Relaxed surfaces of Sr3BiO6 (R-3)

Miller indices refer to the conventional cell with roughly a = 10.2 Å, c = 12.0 Å. A slab's termination, or an adsorbate's site, needn't be the most stable one. Unless it was free, the lattice is the bulk crystal's, which may come from another functional.

A (21-31) slab with O added as an adsorbate (12 Bi, 73 O and 36 Sr atoms, net moment 3.9 μB), relaxed in RPBE with the first 78 atoms held:
121
Lattice="7.1975 0 0 -1.1951 31.8073 0 0 0 25.2222" pbc="T T F"
O 1.834 29.57 6.812
O 1.059 9.352 6.868
O 3.84 2.501 6.998
O 3.252 18.511 6.975
O 1.176 4.134 7.119
O -0.148 8.636 7.079
O 0.566 20.074 7.132
O 0.285 0.264 7.306
Sr 6.413 2.513 7.293
O -0.269 16.182 7.319
Sr 5.824 18.48 7.321
Sr 2.792 0.203 7.5
O -0.618 25.305 7.5
Sr 2.192 16.474 7.685
Sr 3.927 29.102 7.743
Bi 3.183 4.345 7.771
O 6.068 9.458 7.804
Bi 2.562 20.347 7.784
O 5.493 24.487 7.767
Sr 4.651 13.108 7.889
Sr 3.418 8.807 7.951
O 2.064 22.457 8.034
Sr 2.856 24.768 8.046
Sr 0.53 27.919 8.043
O 5.282 4.723 8.144
O 2.725 6.476 8.051
Sr 0.913 11.55 8.133
O 4.654 20.691 8.146
Sr 0.124 6.05 8.17
Sr -0.54 22.077 8.171
O 3.276 11.309 8.58
O 4.189 15.251 8.651
O 2.793 27.14 8.702
O -0.457 13.408 8.834
O 3.69 31.222 8.793
O 6.068 29.354 8.931
Bi 6.399 15.641 9.326
Bi 5.791 31.542 9.312
O 6.623 1.81 9.704
O 6.025 17.713 9.704
O 2.794 4.028 9.765
O 2.196 19.932 9.765
O 1.85 0.122 9.851
O 1.253 16.025 9.851
O 0.943 10.692 10.287
O 0.346 26.596 10.287
O 3.564 8.857 10.413
O 2.966 24.76 10.413
Sr 6.247 9.066 10.513
Sr 5.649 24.969 10.513
O 0.146 6.747 10.566
O -0.452 22.651 10.566
Sr 5.102 3.504 10.761
Sr 2.719 6.525 10.772
Sr 4.504 19.407 10.761
Sr 2.121 22.428 10.772
Bi 3.001 10.882 10.936
Bi 2.404 26.786 10.936
Sr 1.498 2.357 11.111
Sr 3.284 15.24 11.101
Sr 0.901 18.261 11.111
Sr 2.686 31.144 11.101
O 5.856 15.018 11.306
O 5.259 30.921 11.306
Sr -0.245 12.699 11.36
Sr -0.842 28.603 11.36
O 2.439 12.908 11.459
O 1.841 28.812 11.459
O 5.059 11.073 11.585
O 4.462 26.977 11.585
O 4.749 5.739 12.022
O 4.152 21.643 12.022
O 3.806 1.833 12.107
O 3.208 17.737 12.107
O -0.023 4.052 12.169
O -0.62 19.955 12.169
Bi 6.799 6.139 12.563
Bi 6.202 22.043 12.563
O 6.405 8.255 12.896
O 5.851 24.128 12.886
O 2.5 10.41 12.962
O 1.986 26.234 13.013
O 1.688 6.489 13.125
O 1.034 22.347 13.268
O 0.729 17.034 13.648
O 2.777 31.061 13.728
Sr 5.541 31.433 13.681
O -0.032 13.146 13.803
O 3.344 15.252 13.776
O 1.44 1.349 13.91
Sr 4.741 9.779 13.93
Sr 2.482 12.889 13.949
Sr 4.305 25.791 13.913
Sr 6.022 15.479 14.009
Sr 1.92 28.718 13.976
Bi 3.552 1.257 14.062
Bi 2.849 17.296 14.084
Sr 2.983 21.207 14.234
Sr 0.588 24.729 14.205
O -0.588 29.281 14.172
Sr 1.165 8.842 14.297
Sr 3.789 5.882 14.391
Sr -0.065 3.374 14.6
O 6.238 5.599 14.561
Sr -0.393 19.011 14.609
O 4.831 17.644 14.721
O 5.5 1.558 14.75
O 5.513 21.532 14.828
O 2.111 19.111 14.924
O 3.347 8.105 15.085
O 4.378 11.971 15.109
O -0.761 26.369 15.188
O 3.863 27.906 15.159
O 3.4 3.353 15.414
O 3.99 23.266 15.407
O -0.167 10.546 15.564
Bi 6.298 12.436 15.57
O 5.262 22.761 15.635
O 2.255 3.967 15.701
Bi 5.791 28.228 15.85
O 6.385 14.228 16.438

A (21-31) slab with CO added as an adsorbate (12 Bi, 1 C, 73 O and 36 Sr atoms, net moment 3.8 μB), relaxed in RPBE with the first 78 atoms held:
122
Lattice="7.1975 0 0 -1.1951 31.8073 0 0 0 25.2222" pbc="T T F"
O 6.467 14.251 6.26
Bi 5.796 28.243 6.855
O 2.244 4.004 7.032
Bi 6.345 12.471 7.144
O -0.149 10.565 7.168
O 3.383 3.399 7.344
O -0.793 26.365 7.445
O 3.866 27.968 7.536
O 3.383 8.146 7.611
O 4.419 12.023 7.592
O 2.823 23.856 7.619
O 5.477 1.562 7.949
O 2.188 19.227 7.87
O 4.863 17.645 7.958
Sr -0.081 3.357 8.118
Sr -0.407 19.19 8.112
O 6.217 5.573 8.166
O 5.666 21.406 8.175
Sr 3.783 5.923 8.34
Sr 1.204 8.874 8.413
Sr 3.153 21.491 8.367
Sr 0.64 24.719 8.446
O -0.579 29.29 8.549
Bi 2.886 17.372 8.628
Bi 3.545 1.249 8.664
Sr 4.799 9.822 8.745
Sr 6.062 15.539 8.675
Sr 4.248 25.721 8.721
Sr 1.921 28.707 8.742
O 1.436 1.351 8.802
Sr 2.526 12.945 8.76
O 0.002 13.169 8.918
O 3.369 15.3 8.929
O 0.773 17.079 9.006
O 2.786 31.067 9.007
Sr 5.526 31.409 9.025
O 1.651 6.539 9.618
O 1.054 22.442 9.618
O 2.595 10.445 9.704
O 1.997 26.349 9.704
O 6.423 8.227 9.765
O 5.826 24.13 9.765
Bi 6.799 6.139 10.159
Bi 6.202 22.043 10.159
O 3.806 1.833 10.615
O -0.023 4.052 10.553
O 3.208 17.737 10.615
O -0.62 19.955 10.553
O 4.749 5.739 10.701
O 4.152 21.643 10.701
O 5.059 11.073 11.137
O 4.462 26.977 11.137
O 2.439 12.908 11.263
O 1.841 28.812 11.263
Sr -0.245 12.699 11.362
O 5.856 15.018 11.416
Sr -0.842 28.603 11.362
O 5.259 30.921 11.416
Sr 1.498 2.357 11.611
Sr 3.284 15.24 11.622
Sr 0.901 18.261 11.611
Sr 2.686 31.144 11.622
Bi 3.001 10.882 11.786
Bi 2.404 26.786 11.786
Sr 5.102 3.504 11.961
Sr 2.719 6.525 11.95
Sr 4.504 19.407 11.961
Sr 2.121 22.428 11.95
O 0.146 6.747 12.156
Sr 6.247 9.066 12.21
O -0.452 22.651 12.156
Sr 5.649 24.969 12.21
O 3.564 8.857 12.309
O 2.966 24.76 12.309
O 0.943 10.692 12.435
O 0.346 26.596 12.435
O 1.85 0.122 12.871
O 1.253 16.025 12.871
O 2.837 3.897 12.897
O 2.218 19.925 12.904
O 5.986 17.754 13.082
O 6.678 1.746 13.307
Bi 5.796 31.449 13.342
Bi 6.393 15.669 13.399
O 6.062 29.359 13.695
O -0.453 13.406 13.898
O 4.18 15.267 14.069
O 3.768 31.183 14.082
O 3.339 11.311 14.189
O 2.641 27.194 14.217
O 5.254 4.699 14.546
Sr -0.549 22.105 14.537
Sr 0.009 6.282 14.557
O 2.677 6.452 14.613
Sr 0.999 11.608 14.574
O 4.661 20.684 14.55
O 2.1 22.482 14.692
Sr 3.183 24.774 14.731
Sr 0.302 27.584 14.692
O 6.019 8.647 14.835
Sr 3.419 8.811 14.768
O 5.644 24.416 14.795
Bi 3.126 4.388 14.891
Sr 4.675 13.16 14.87
Bi 2.565 20.369 14.902
Sr 2.188 16.51 15.034
Sr 2.973 0.446 15.097
O 5.538 25.85 15.079
Sr 4.038 28.932 15.082
O -0.274 16.178 15.412
Sr 5.813 18.518 15.424
Sr 6.353 2.745 15.53
O 1.13 4.145 15.541
O 0.566 20.088 15.542
O 0.984 9.369 15.668
O 3.825 2.595 15.8
O 3.238 18.54 15.752
O -0.554 31.486 15.891
O -0.184 8.574 15.958
O 1.095 29.938 16.057
C -0.179 30.24 16.198
O -1.031 29.355 16.57

A (21-31) slab with CO added as an adsorbate (12 Bi, 1 C, 73 O and 36 Sr atoms, net moment 3.8 μB), relaxed in RPBE with the first 78 atoms held:
122
Lattice="7.1975 0 0 -1.1951 31.8073 0 0 0 25.2222" pbc="T T F"
O 1.834 29.57 6.812
O 1.059 9.352 6.868
O 3.84 2.501 6.998
O 3.252 18.511 6.975
O 1.176 4.134 7.119
O -0.148 8.636 7.079
O 0.566 20.074 7.132
O 0.285 0.264 7.306
Sr 6.413 2.513 7.293
O -0.269 16.182 7.319
Sr 5.824 18.48 7.321
Sr 2.792 0.203 7.5
O -0.618 25.305 7.5
Sr 2.192 16.474 7.685
Sr 3.927 29.102 7.743
Bi 3.183 4.345 7.771
O 6.068 9.458 7.804
Bi 2.562 20.347 7.784
O 5.493 24.487 7.767
Sr 4.651 13.108 7.889
Sr 3.418 8.807 7.951
O 2.064 22.457 8.034
Sr 2.856 24.768 8.046
Sr 0.53 27.919 8.043
O 5.282 4.723 8.144
O 2.725 6.476 8.051
Sr 0.913 11.55 8.133
O 4.654 20.691 8.146
Sr 0.124 6.05 8.17
Sr -0.54 22.077 8.171
O 3.276 11.309 8.58
O 4.189 15.251 8.651
O 2.793 27.14 8.702
O -0.457 13.408 8.834
O 3.69 31.222 8.793
O 6.068 29.354 8.931
Bi 6.399 15.641 9.326
Bi 5.791 31.542 9.312
O 6.623 1.81 9.704
O 6.025 17.713 9.704
O 2.794 4.028 9.765
O 2.196 19.932 9.765
O 1.85 0.122 9.851
O 1.253 16.025 9.851
O 0.943 10.692 10.287
O 0.346 26.596 10.287
O 3.564 8.857 10.413
O 2.966 24.76 10.413
Sr 6.247 9.066 10.513
Sr 5.649 24.969 10.513
O 0.146 6.747 10.566
O -0.452 22.651 10.566
Sr 5.102 3.504 10.761
Sr 2.719 6.525 10.772
Sr 4.504 19.407 10.761
Sr 2.121 22.428 10.772
Bi 3.001 10.882 10.936
Bi 2.404 26.786 10.936
Sr 1.498 2.357 11.111
Sr 3.284 15.24 11.101
Sr 0.901 18.261 11.111
Sr 2.686 31.144 11.101
O 5.856 15.018 11.306
O 5.259 30.921 11.306
Sr -0.245 12.699 11.36
Sr -0.842 28.603 11.36
O 2.439 12.908 11.459
O 1.841 28.812 11.459
O 5.059 11.073 11.585
O 4.462 26.977 11.585
O 4.749 5.739 12.022
O 4.152 21.643 12.022
O 3.806 1.833 12.107
O 3.208 17.737 12.107
O -0.023 4.052 12.169
O -0.62 19.955 12.169
Bi 6.799 6.139 12.563
Bi 6.202 22.043 12.563
O 6.404 8.253 12.897
O 5.841 24.16 12.877
O 2.502 10.407 12.962
O 1.956 26.309 13.011
O 1.688 6.487 13.126
O 1.374 22.515 13.225
O 0.764 17.044 13.64
O 2.774 31.075 13.726
Sr 5.528 31.441 13.677
O -0.025 13.168 13.801
O 3.383 15.258 13.79
O 1.436 1.352 13.912
Sr 4.744 9.792 13.931
Sr 4.25 25.857 13.861
Sr 2.492 12.917 13.951
Sr 6.052 15.54 14.021
Sr 1.881 28.766 13.972
Bi 3.549 1.27 14.064
Bi 2.868 17.302 14.087
Sr 0.513 24.847 14.233
O -0.63 29.266 14.174
Sr 1.16 8.858 14.298
Sr 3.42 21.049 14.341
Sr 3.787 5.885 14.39
Sr -0.063 3.377 14.604
O 6.234 5.599 14.56
Sr -0.339 19.148 14.619
O 5.832 21.484 14.564
O 1.774 22.808 14.594
O 4.855 17.708 14.7
O 5.498 1.566 14.753
O 2.165 19.1 14.952
O 3.344 8.11 15.087
O 4.377 11.976 15.108
O 3.796 27.954 15.163
O -0.903 26.379 15.327
O 3.398 3.359 15.423
O -0.174 10.558 15.546
Bi 6.297 12.454 15.559
O 2.253 3.978 15.703
Bi 5.709 28.285 15.882
O 6.398 14.233 16.45
C 3.654 24.79 16.896
O 3.795 24.687 18.021

A (21-31) slab with CO added as an adsorbate (12 Bi, 1 C, 73 O and 36 Sr atoms, net moment 3.8 μB), relaxed in RPBE with the first 78 atoms held:
122
Lattice="7.1975 0 0 -1.1951 31.8073 0 0 0 25.2222" pbc="T T F"
O 1.834 29.57 6.812
O 1.059 9.352 6.868
O 3.84 2.501 6.998
O 3.252 18.511 6.975
O 1.176 4.134 7.119
O -0.148 8.636 7.079
O 0.566 20.074 7.132
O 0.285 0.264 7.306
Sr 6.413 2.513 7.293
O -0.269 16.182 7.319
Sr 5.824 18.48 7.321
Sr 2.792 0.203 7.5
O -0.618 25.305 7.5
Sr 2.192 16.474 7.685
Sr 3.927 29.102 7.743
Bi 3.183 4.345 7.771
O 6.068 9.458 7.804
Bi 2.562 20.347 7.784
O 5.493 24.487 7.767
Sr 4.651 13.108 7.889
Sr 3.418 8.807 7.951
O 2.064 22.457 8.034
Sr 2.856 24.768 8.046
Sr 0.53 27.919 8.043
O 5.282 4.723 8.144
O 2.725 6.476 8.051
Sr 0.913 11.55 8.133
O 4.654 20.691 8.146
Sr 0.124 6.05 8.17
Sr -0.54 22.077 8.171
O 3.276 11.309 8.58
O 4.189 15.251 8.651
O 2.793 27.14 8.702
O -0.457 13.408 8.834
O 3.69 31.222 8.793
O 6.068 29.354 8.931
Bi 6.399 15.641 9.326
Bi 5.791 31.542 9.312
O 6.623 1.81 9.704
O 6.025 17.713 9.704
O 2.794 4.028 9.765
O 2.196 19.932 9.765
O 1.85 0.122 9.851
O 1.253 16.025 9.851
O 0.943 10.692 10.287
O 0.346 26.596 10.287
O 3.564 8.857 10.413
O 2.966 24.76 10.413
Sr 6.247 9.066 10.513
Sr 5.649 24.969 10.513
O 0.146 6.747 10.566
O -0.452 22.651 10.566
Sr 5.102 3.504 10.761
Sr 2.719 6.525 10.772
Sr 4.504 19.407 10.761
Sr 2.121 22.428 10.772
Bi 3.001 10.882 10.936
Bi 2.404 26.786 10.936
Sr 1.498 2.357 11.111
Sr 3.284 15.24 11.101
Sr 0.901 18.261 11.111
Sr 2.686 31.144 11.101
O 5.856 15.018 11.306
O 5.259 30.921 11.306
Sr -0.245 12.699 11.36
Sr -0.842 28.603 11.36
O 2.439 12.908 11.459
O 1.841 28.812 11.459
O 5.059 11.073 11.585
O 4.462 26.977 11.585
O 4.749 5.739 12.022
O 4.152 21.643 12.022
O 3.806 1.833 12.107
O 3.208 17.737 12.107
O -0.023 4.052 12.169
O -0.62 19.955 12.169
Bi 6.799 6.139 12.563
Bi 6.202 22.043 12.563
O 6.402 8.253 12.894
O 5.845 24.113 12.902
O 2.498 10.405 12.96
O 2 26.218 13.006
O 1.689 6.487 13.127
O 1.031 22.334 13.213
O 0.725 17.049 13.653
O 2.759 31.067 13.729
Sr 5.519 31.478 13.668
O -0.035 13.15 13.803
O 3.342 15.262 13.778
O 1.427 1.394 13.9
Sr 4.742 9.795 13.927
Sr 4.317 25.786 13.939
Sr 2.482 12.916 13.954
Sr 6.024 15.507 14.016
Sr 1.876 28.67 13.981
Bi 3.53 1.255 14.059
Bi 2.842 17.314 14.087
O -0.599 29.398 14.157
Sr 1.153 8.858 14.3
Sr 2.978 21.254 14.27
Sr 0.575 24.685 14.331
Sr 3.788 5.891 14.389
Sr -0.08 3.383 14.611
O 6.233 5.608 14.561
Sr -0.42 19.081 14.619
O 4.828 17.647 14.724
O 5.46 1.596 14.768
O 5.499 21.507 14.826
O 2.107 19.124 14.918
O -0.691 26.544 15.018
O 3.336 8.111 15.087
O 4.374 11.978 15.099
O 3.855 27.932 15.138
O 3.365 3.387 15.422
O 4.117 23.205 15.434
C 5.326 22.73 15.463
O -0.186 10.542 15.551
Bi 6.293 12.44 15.568
O 2.23 3.991 15.743
Bi 5.783 28.305 15.809
O -0.871 23.291 15.974
O 6.407 14.219 16.454

A (21-31) slab (12 Bi, 72 O and 36 Sr atoms, net moment 3.9 μB), relaxed in RPBE with the first 78 atoms held:
120
Lattice="7.1975 0 0 -1.1951 31.8073 0 0 0 25.2222" pbc="T T F"
O 1.834 29.57 6.812
O 1.059 9.352 6.868
O 3.84 2.501 6.998
O 3.252 18.511 6.975
O 1.176 4.134 7.119
O -0.148 8.636 7.079
O 0.566 20.074 7.132
O 0.285 0.264 7.306
Sr 6.413 2.513 7.293
O -0.269 16.182 7.319
Sr 5.824 18.48 7.321
Sr 2.792 0.203 7.5
O -0.618 25.305 7.5
Sr 2.192 16.474 7.685
Sr 3.927 29.102 7.743
Bi 3.183 4.345 7.771
O 6.068 9.458 7.804
Bi 2.562 20.347 7.784
O 5.493 24.487 7.767
Sr 4.651 13.108 7.889
Sr 3.418 8.807 7.951
O 2.064 22.457 8.034
Sr 2.856 24.768 8.046
Sr 0.53 27.919 8.043
O 5.282 4.723 8.144
O 2.725 6.476 8.051
Sr 0.913 11.55 8.133
O 4.654 20.691 8.146
Sr 0.124 6.05 8.17
Sr -0.54 22.077 8.171
O 3.276 11.309 8.58
O 4.189 15.251 8.651
O 2.793 27.14 8.702
O -0.457 13.408 8.834
O 3.69 31.222 8.793
O 6.068 29.354 8.931
Bi 6.399 15.641 9.326
Bi 5.791 31.542 9.312
O 6.623 1.81 9.704
O 6.025 17.713 9.704
O 2.794 4.028 9.765
O 2.196 19.932 9.765
O 1.85 0.122 9.851
O 1.253 16.025 9.851
O 0.943 10.692 10.287
O 0.346 26.596 10.287
O 3.564 8.857 10.413
O 2.966 24.76 10.413
Sr 6.247 9.066 10.513
Sr 5.649 24.969 10.513
O 0.146 6.747 10.566
O -0.452 22.651 10.566
Sr 5.102 3.504 10.761
Sr 2.719 6.525 10.772
Sr 4.504 19.407 10.761
Sr 2.121 22.428 10.772
Bi 3.001 10.882 10.936
Bi 2.404 26.786 10.936
Sr 1.498 2.357 11.111
Sr 3.284 15.24 11.101
Sr 0.901 18.261 11.111
Sr 2.686 31.144 11.101
O 5.856 15.018 11.306
O 5.259 30.921 11.306
Sr -0.245 12.699 11.36
Sr -0.842 28.603 11.36
O 2.439 12.908 11.459
O 1.841 28.812 11.459
O 5.059 11.073 11.585
O 4.462 26.977 11.585
O 4.749 5.739 12.022
O 4.152 21.643 12.022
O 3.806 1.833 12.107
O 3.208 17.737 12.107
O -0.023 4.052 12.169
O -0.62 19.955 12.169
Bi 6.799 6.139 12.563
Bi 6.202 22.043 12.563
O 6.404 8.253 12.897
O 5.833 24.152 12.87
O 2.501 10.408 12.962
O 1.94 26.311 13.005
O 1.688 6.488 13.126
O 1.429 22.557 13.251
O 0.765 17.046 13.643
O 2.766 31.073 13.728
Sr 5.524 31.436 13.681
O -0.025 13.169 13.801
O 3.384 15.261 13.791
Sr 4.228 25.844 13.84
O 1.433 1.35 13.912
Sr 4.743 9.792 13.931
Sr 2.492 12.919 13.951
Sr 6.05 15.541 14.021
Sr 1.86 28.765 13.976
Bi 3.546 1.268 14.064
Bi 2.869 17.306 14.087
Sr 0.493 24.852 14.233
O -0.656 29.257 14.182
Sr 1.16 8.858 14.297
Sr 3.787 5.885 14.39
Sr 3.43 21.059 14.353
Sr -0.067 3.375 14.603
O 6.234 5.598 14.56
Sr -0.334 19.142 14.623
O 5.857 21.491 14.565
O 1.899 22.915 14.583
O 4.855 17.712 14.701
O 5.494 1.563 14.755
O 2.167 19.11 14.945
O 3.343 8.111 15.086
O 4.378 11.977 15.107
O 3.758 27.921 15.159
O -0.94 26.366 15.308
O 3.395 3.36 15.419
O -0.174 10.559 15.546
Bi 6.297 12.455 15.558
O 2.25 3.978 15.701
Bi 5.669 28.26 15.882
O 6.397 14.234 16.45

A (11-23) slab (8 Bi, 48 O and 24 Sr atoms, net moment 5.9 μB), relaxed in r2SCAN with the first 33 atoms held:
80
Lattice="7.0476 0 0 0.2222 15.9549 0 0 0 27.6442" pbc="T T F"
O 6.296 14.89 11.74
Sr 1.426 5.145 11.796
O 3.645 1.277 11.947
O 4.824 12.403 11.98
Sr 3.774 14.699 11.971
Sr 6.251 1.353 12.147
Bi 6.825 12.946 12.363
Sr 0.13 8.584 12.578
O 1.779 13.489 12.745
O 2.736 8.66 12.778
Sr 2.829 11.194 12.754
Sr 4.955 4.793 12.929
O 0.307 11.002 12.985
O 6.985 6.203 13.44
O 2.669 3.835 13.463
O 1.074 1.155 13.728
Bi 3.079 1.808 13.917
O 5.085 2.461 14.106
O 6.444 13.368 14.393
O 3.712 15.736 14.37
O 6.074 8.569 14.848
Sr 1.426 14.778 14.904
O 4.602 6.082 15.089
Sr 3.552 8.377 15.079
O 3.645 10.911 15.055
Sr 6.251 10.987 15.255
Bi 6.603 6.625 15.471
Sr 6.955 2.263 15.687
O 2.514 2.339 15.887
Sr 2.607 4.872 15.863
O 1.557 7.168 15.853
Sr 4.955 14.427 16.037
O 0.085 4.681 16.093
Bi 4.061 14.157 7.879
O 3.251 12.342 8.156
O 6.419 9.691 8.321
O 6.186 5.106 8.476
O 5.928 13.534 8.535
Sr 3.686 4.96 8.711
Sr 1.409 11.03 8.722
O 4.766 2.73 8.919
O 3.8 7.384 8.875
Sr 6.374 7.397 9.19
Bi 6.696 3.322 9.359
O 1.688 3.829 9.423
O 3.086 15.084 9.473
O 0.279 1.34 9.693
Sr 0.536 14.861 9.655
Sr 2.837 1.635 9.78
Sr 4.981 11.222 9.752
O 2.827 10.121 10.29
O 0.247 12.42 10.29
O 1.287 7.446 10.609
Bi 3.259 8.159 10.852
O 5.284 8.781 10.927
O 3.827 6.069 10.975
O 6.483 3.737 11.345
O 6.944 15.864 16.48
O 2.68 13.534 16.633
O 1.032 10.865 16.879
Bi 3.084 11.472 16.993
O 5.095 12.07 17.297
O 3.443 9.4 17.463
O 6.219 7.008 17.639
Sr 1.178 8.559 17.822
Sr 3.353 1.877 18.046
O 5.912 2.267 18.189
Sr 6.141 4.662 18.226
O 3.581 4.524 18.371
O 4.712 15.698 18.418
Bi 6.537 0.237 18.473
O 2.482 5.325 18.759
Sr 6.987 12.037 18.782
O 1.427 0.791 18.901
Sr 4.737 8.283 18.924
O 2.471 11.906 18.987
Sr 2.695 14.382 18.952
O 2.841 6.606 19.051
O 0.21 14.364 19.277
O 6.625 9.672 19.543

A (10-11) slab (8 Bi, 48 O and 24 Sr atoms, net moment 3.9 μB), relaxed in r2SCAN with the first 26 atoms held:
80
Lattice="7.0476 0 0 0.4444 14.0882 0 0 0 29.4808" pbc="T T F"
O 3.867 4.259 12.738
O 4.089 11.303 12.738
Sr 6.473 4.239 12.951
Sr 6.696 11.283 12.951
O 6.666 6.756 13.228
O 6.889 13.8 13.228
Sr 1.426 0.752 14.31
O 3.712 1.847 14.253
O 1.296 3.363 14.282
Sr 1.649 7.796 14.31
O 3.934 8.891 14.253
O 1.519 10.408 14.282
Bi 3.302 3.866 14.74
Bi 3.524 10.91 14.74
O 5.307 4.369 15.198
O 2.891 5.885 15.228
Sr 5.177 6.98 15.171
O 5.529 11.413 15.198
O 3.113 12.929 15.228
Sr 5.399 14.024 15.171
O 6.985 0.976 16.252
O 7.207 8.02 16.252
Sr 0.13 3.493 16.53
Sr 0.352 10.537 16.53
O 2.736 3.473 16.743
O 2.958 10.517 16.743
Bi 4.007 10.75 7.588
O 5.098 5.111 7.976
O 6.023 10.453 8.034
O 3.907 12.585 8.399
O 3.938 4.681 8.49
Sr 5.218 7.826 8.516
Sr 6.268 13.04 8.653
O 0.03 0.965 9.229
O 0.352 7.632 9.206
O 3.396 9.711 9.283
O 4.104 3.711 9.434
Sr 6.734 3.381 9.475
Sr 0.878 9.951 9.605
O 0.707 12.335 10.594
O 4.969 6.919 10.657
O 5.299 13.982 10.701
Sr 3.266 12.653 10.832
O 0.538 5.141 10.872
Sr 2.985 5.609 11.062
Bi 7.031 7.198 11.233
Bi 6.85 0.32 11.27
O 6.507 9.266 11.444
O 6.234 2.314 11.54
O 1.803 0.59 11.779
Sr 3.81 1.946 11.803
O 1.982 7.679 11.77
Sr 4.044 9.022 11.752
O 4.578 0.098 17.701
Sr 2.781 5.754 17.729
O 4.843 7.098 17.711
Sr 3.015 12.83 17.678
O 0.591 12.462 17.941
O 0.318 5.51 18.037
Bi 6.578 0.368 18.211
Bi 6.842 7.578 18.248
Sr 3.841 9.167 18.418
Sr 3.56 2.123 18.649
O 6.288 9.636 18.609
O 1.527 0.794 18.779
O 1.856 7.857 18.824
O 6.119 2.441 18.887
Sr 5.947 4.826 19.876
O 2.721 11.066 20.046
Sr 7.139 11.395 20.006
O 3.43 5.065 20.197
O 6.473 7.145 20.275
O 6.795 13.811 20.251
Sr 0.557 1.736 20.828
Sr 1.608 6.95 20.965
O 2.887 10.095 20.99
O 2.918 2.192 21.081
O 0.802 4.323 21.447
O 1.728 9.665 21.505
Bi 2.818 4.026 21.893

A (21-31) slab (8 Bi, 48 O and 24 Sr atoms, net moment 5.9 μB), relaxed in r2SCAN with the first 31 atoms held:
80
Lattice="7.0476 0 0 -0.6666 15.5447 0 0 0 28.1033" pbc="T T F"
O 3.712 1.75 11.713
O 4.602 5.576 11.808
O 4.862 10.803 12.218
Sr -0.315 12.379 12.447
O 2.292 12.581 12.375
O 5.63 14.649 12.507
Sr 1.426 2.265 12.681
Sr 3.108 14.875 12.703
Bi 2.857 10.601 12.868
Sr 2.607 6.326 13.032
Sr 4.955 3.391 13.054
O 0.085 6.553 13.228
Sr 6.029 8.822 13.288
O 3.423 8.621 13.36
O 0.852 10.399 13.517
O 1.779 0.081 13.928
O 2.669 3.907 14.023
O 6.444 1.727 14.081
Bi 6.159 15.233 14.463
O -0.508 13.195 14.845
O 3.268 11.015 14.903
O 4.158 14.84 14.998
O 5.085 4.522 15.409
Sr -0.092 6.099 15.638
O 2.514 6.301 15.566
O 5.852 8.368 15.698
Sr 3.33 8.595 15.893
Sr 0.982 11.53 15.871
Bi 3.079 4.32 16.058
Sr 2.829 0.046 16.223
Sr 4.51 12.656 16.245
O 6.151 13.851 7.473
Bi 6.067 12.077 8.301
O -0.29 10.2 8.361
O 4.179 11.605 8.747
O 3.26 7.638 8.803
O 2.693 3.111 8.968
O 5.308 1.572 9.086
Sr 0.191 2.992 9.125
O 6.079 5.176 9.346
Sr 1.104 8.582 9.546
Sr 3.532 5.305 9.578
Bi 3.384 1.326 9.772
Sr 4.577 9.485 9.949
Sr 2.341 12.569 9.904
Sr 5.804 15.059 9.926
O -0.132 12.757 10.036
O 3.193 14.855 10.084
O 1.327 1.028 10.167
O 1.551 6.293 10.674
O 6.201 7.968 10.844
O 2.363 10.133 10.854
Bi 6.611 5.985 11.317
O -0.106 3.878 11.437
Sr 6.272 2.53 16.348
O 0.293 0.265 16.483
O 3.693 2.325 16.653
O 1.084 4.074 16.77
O 1.324 9.338 17.149
O 2.245 13.195 17.119
O 5.993 11.059 17.309
Bi 6.35 9.002 17.636
O 6.645 6.841 18.081
O 4.287 8.693 18.2
O 3.462 4.703 18.262
O 4.601 13.903 18.804
Sr -0.467 15.284 18.802
O 2.76 0.057 18.907
Sr 3.527 2.313 18.937
Sr 1.193 5.325 18.857
Bi 2.554 13.514 19.103
O 6.137 2.17 19.167
Sr 4.586 6.609 19.189
O 0.278 2.76 19.377
Sr 2.244 9.52 19.401
O -0.227 9.485 19.62
Sr 5.746 11.732 19.642
O 0.605 13.292 19.756
O 3.21 11.711 19.875
O 2.499 7.016 20.214

A (3-2-12) slab (8 Bi, 48 O and 24 Sr atoms, net moment 3.8 μB), relaxed in r2SCAN with the first 29 atoms held:
80
Lattice="9.8085 0 0 0.3193 12.3303 0 0 0 28.0641" pbc="T T F"
Sr 1.527 11.423 12.013
Bi 4.585 0.135 12.224
Sr 2.805 3.196 12.244
Bi 4.745 6.3 12.224
Sr 6.684 9.405 12.204
Sr 7.962 1.178 12.436
Sr 0.772 7.817 12.754
O 2.767 0.806 13.055
O 3.009 6.934 13.258
O 4.633 4.599 13.48
O 5.011 10.799 13.511
O 5.749 1.164 13.65
O 5.779 7.508 13.622
O 8.325 3.261 13.689
O 8.614 9.248 13.716
O 9.383 5.958 13.827
O 9.76 12.157 13.858
O 1.576 9.822 14.08
O 1.499 3.62 14.283
Sr 3.813 8.939 14.584
Sr 6.112 3.248 14.903
Sr 1.461 1.23 15.094
Bi 9.489 4.29 15.114
Sr 7.709 7.351 15.134
Bi 9.649 10.456 15.114
Sr 3.058 5.333 15.326
Sr 5.676 11.972 15.644
O 7.671 4.961 15.945
O 7.913 11.089 16.148
O 1.591 7.797 8.245
O 4.5 5.253 8.432
O 5.24 9.616 8.388
Sr 6.016 7.152 9.092
O 7.936 8.679 9.093
Sr 2.082 5.397 9.206
Sr 5.654 11.973 9.279
Bi 9.662 2.175 9.444
Bi 9.822 8.208 9.411
Sr 3.218 9.28 9.717
Sr 5.623 3.672 10.064
O 7.882 2.874 10.248
O 0.995 3.607 10.417
O 9.962 6.547 10.526
O 4.593 1.659 10.734
O 0.94 9.414 10.725
O 3.845 11.301 10.711
O 9.8 0.713 10.804
O 3.709 5.106 10.805
O 4.779 8.011 10.9
O 6.496 5.736 11.095
O 6.703 11.727 11.297
Sr 8.709 4.775 11.744
O 9.609 2.599 16.469
O 3.307 7.476 16.501
O 9.393 8.799 16.531
O 0.942 11.614 16.523
O 0.884 5.326 16.577
O 4.591 4.072 16.721
O 3.39 0.913 16.973
O 6.167 1.589 17.045
Sr 8.43 0.724 17.28
O 4.922 10.142 17.34
O 6.375 7.676 17.367
Sr 1.112 7.442 17.723
Bi 4.464 2.436 17.918
Sr 7.608 9.651 17.927
Sr 6.503 5.281 18.041
Bi 4.435 8.195 18.024
Sr 2.635 11.31 18.12
Sr 0.647 3.781 18.325
O 2.752 8.994 18.887
O 2.75 2.983 19.011
O 8.999 5.88 19.189
O 4.646 6.576 19.284
O 8.984 11.388 19.308
O 5.506 3.41 19.428
O 10.049 12.163 19.358
O 1.323 5.758 19.95
Sr 3.701 4.751 20.309
O 9.789 5.573 20.272
